Relaxed structures: Fm-3m CaSe(100) on F-43m LiZnP(110)

4 cells of CaSe(100) on 3 of LiZnP(110), with [011] along [1-10]; the film is strained by +1.9% and −3.9% in the plane and +0.4% along its normal. The learned potential PET-MAD placed the film on the substrate, for up to three pairs of terminations. DFT then relaxed up to 6 Å on each side of the interface, with the rest of the substrate held and the rest of the film rigid, and the same atoms of each slab alone.

The interface (28 Ca, 33 Li, 33 P, 28 Se and 33 Zn atoms), relaxed in r2SCAN+rVV10:
155
Lattice="4.023 0 0 0 17.0683 0 0 0 56" pbc="T T F"
Li 0.002 5.625 7.558
Li 0.002 11.315 7.558
Li 0.002 17.004 7.558
P 2.013 1.413 7.749
P 2.013 7.103 7.749
P 2.013 12.792 7.749
Zn 0 2.505 8.191
Zn 0 8.194 8.191
Zn 0 13.884 8.191
Zn 2.013 0.046 9.745
P 0.001 4.305 9.744
Zn 2.013 5.736 9.745
P 0.001 9.994 9.744
Zn 2.013 11.425 9.745
P 0.001 15.683 9.744
Li 2.012 2.892 9.847
Li 2.012 8.582 9.847
Li 2.012 14.271 9.847
P 2.012 1.417 11.801
Zn 0 2.832 11.794
Li 0.002 5.682 11.785
P 2.012 7.106 11.801
Zn 0 8.521 11.794
Li 0.002 11.372 11.785
P 2.012 12.796 11.801
Zn 0 14.21 11.794
Li 0.002 17.061 11.785
Zn 2.011 0 13.79
Li 2.011 2.845 13.79
P 0 4.267 13.79
Zn 2.011 5.689 13.79
Li 2.011 8.534 13.79
P 0 9.957 13.79
Zn 2.011 11.379 13.79
Li 2.011 14.224 13.79
P 0 15.646 13.79
Li 0 0 15.801
P 2.011 1.422 15.801
Zn 0 2.845 15.801
Li 0 5.689 15.801
P 2.011 7.112 15.801
Zn 0 8.534 15.801
Li 0 11.379 15.801
P 2.011 12.801 15.801
Zn 0 14.224 15.801
Zn 2.011 0 17.813
Li 2.011 2.845 17.813
P 0 4.267 17.813
Zn 2.011 5.689 17.813
Li 2.011 8.534 17.813
P 0 9.957 17.813
Zn 2.011 11.379 17.813
Li 2.011 14.224 17.813
P 0 15.646 17.813
Li 0 0 19.824
P 2.011 1.422 19.824
Zn 0 2.845 19.824
Li 0 5.689 19.824
P 2.011 7.112 19.824
Zn 0 8.534 19.824
Li 0 11.379 19.824
P 2.011 12.801 19.824
Zn 0 14.224 19.824
Zn 2.011 0 21.836
Li 2.011 2.845 21.836
P 0 4.267 21.836
Zn 2.011 5.689 21.836
Li 2.011 8.534 21.836
P 0 9.957 21.836
Zn 2.011 11.379 21.836
Li 2.011 14.224 21.836
P 0 15.646 21.836
Li 4.022 0 23.843
P 2.011 1.44 23.848
P 2.011 7.07 23.846
Zn 4.022 8.499 23.805
Li 4.023 11.415 23.779
P 2.011 12.813 23.79
Zn 4.022 14.214 23.822
Zn 4.022 2.84 23.874
Li 0 5.628 23.916
Li 2.011 8.636 25.693
P 4.022 10.05 25.767
Zn 2.01 11.424 25.791
Li 2.01 14.221 25.791
P 4.022 15.624 25.83
Zn 2.011 17.028 25.825
Li 2.01 2.816 25.901
Zn 2.011 5.705 25.956
P 4.022 4.286 26.067
Zn 4.022 8.37 27.355
Zn 4.022 2.444 27.695
P 2.01 12.765 27.742
Zn 4.022 14 27.659
P 2.011 1.232 27.835
P 2.011 7.301 27.814
Li 0 16.763 28.021
Li 4.021 11.241 28.095
Li 0 5.853 28.261
Se 4.022 15.128 30.301
Ca 2.01 12.842 30.534
Ca 2.011 0.219 30.627
Ca 2.011 8.446 30.57
Se 4.022 10.617 30.565
Se 4.022 2.313 30.768
Se 4.022 6.335 30.806
Ca 2.011 4.316 30.88
Ca 4.021 10.702 33.536
Se 2.01 12.876 33.527
Ca 4.021 14.996 33.532
Se 2.01 0.036 33.59
Se 2.01 8.589 33.603
Ca 4.021 2.189 33.659
Se 2.01 4.315 33.724
Ca 4.021 6.463 33.671
Ca 2.01 0.053 36.576
Se 4.021 2.186 36.576
Ca 2.01 4.32 36.576
Se 4.021 6.454 36.576
Ca 2.01 8.587 36.576
Se 4.021 10.72 36.576
Ca 2.01 12.854 36.576
Se 4.021 14.988 36.576
Se 2.01 0.053 39.549
Ca 4.021 2.186 39.549
Se 2.01 4.32 39.549
Ca 4.021 6.454 39.549
Se 2.01 8.587 39.549
Ca 4.021 10.72 39.549
Se 2.01 12.854 39.549
Ca 4.021 14.988 39.549
Ca 2.01 0.053 42.522
Se 4.021 2.186 42.522
Ca 2.01 4.32 42.522
Se 4.021 6.454 42.522
Ca 2.01 8.587 42.522
Se 4.021 10.72 42.522
Ca 2.01 12.854 42.522
Se 4.021 14.988 42.522
Se 2.009 0.052 45.463
Ca 4.021 2.186 45.506
Se 2.009 4.319 45.463
Ca 4.021 6.453 45.506
Se 2.009 8.586 45.463
Ca 4.021 10.72 45.506
Se 2.009 12.853 45.463
Ca 4.021 14.987 45.506
Ca 2.011 0.051 48.365
Ca 2.011 4.319 48.365
Ca 2.011 8.586 48.365
Ca 2.011 12.853 48.365
Se 4.022 2.185 48.481
Se 4.022 6.452 48.481
Se 4.022 10.719 48.481
Se 4.022 14.986 48.481

The strained slab of Fm-3m CaSe(100) alone (28 Ca and 28 Se atoms), relaxed in r2SCAN+rVV10:
56
Lattice="4.023 0 0 0 17.0683 0 0 0 32" pbc="T T F"
Se 4.021 2.178 7.066
Se 4.02 6.444 7.067
Se 4.019 10.711 7.069
Se 4.02 14.979 7.068
Ca 2.01 0.044 7.184
Ca 2.011 4.311 7.183
Ca 2.007 8.576 7.185
Ca 2.008 12.844 7.185
Ca 4.021 2.178 10.044
Ca 4.019 6.444 10.044
Ca 4.018 10.711 10.043
Ca 4.018 14.979 10.043
Se 2.01 0.046 10.086
Se 2.008 4.311 10.086
Se 2.006 8.578 10.086
Se 2.005 12.845 10.086
Ca 2.009 0.046 13.028
Se 4.02 2.179 13.028
Ca 2.009 4.313 13.028
Se 4.02 6.446 13.028
Ca 2.009 8.58 13.028
Se 4.02 10.713 13.028
Ca 2.009 12.847 13.028
Se 4.02 14.98 13.028
Se 2.009 0.046 16.001
Ca 4.02 2.179 16.001
Se 2.009 4.313 16.001
Ca 4.02 6.446 16.001
Se 2.009 8.58 16.001
Ca 4.02 10.713 16.001
Se 2.009 12.847 16.001
Ca 4.02 14.98 16.001
Ca 2.009 0.046 18.974
Se 4.02 2.179 18.974
Ca 2.009 4.313 18.974
Se 4.02 6.446 18.974
Ca 2.009 8.58 18.974
Se 4.02 10.713 18.974
Ca 2.009 12.847 18.974
Se 4.02 14.98 18.974
Se 2.008 0.045 21.915
Se 2.008 4.312 21.915
Se 2.008 8.579 21.915
Se 2.008 12.846 21.915
Ca 4.021 2.179 21.959
Ca 4.021 6.446 21.959
Ca 4.021 10.713 21.959
Ca 4.021 14.98 21.959
Ca 2.01 0.044 24.817
Ca 2.01 4.311 24.817
Ca 2.01 8.579 24.817
Ca 2.01 12.845 24.817
Se 4.021 2.178 24.933
Se 4.021 6.445 24.933
Se 4.021 10.712 24.933
Se 4.021 14.979 24.933
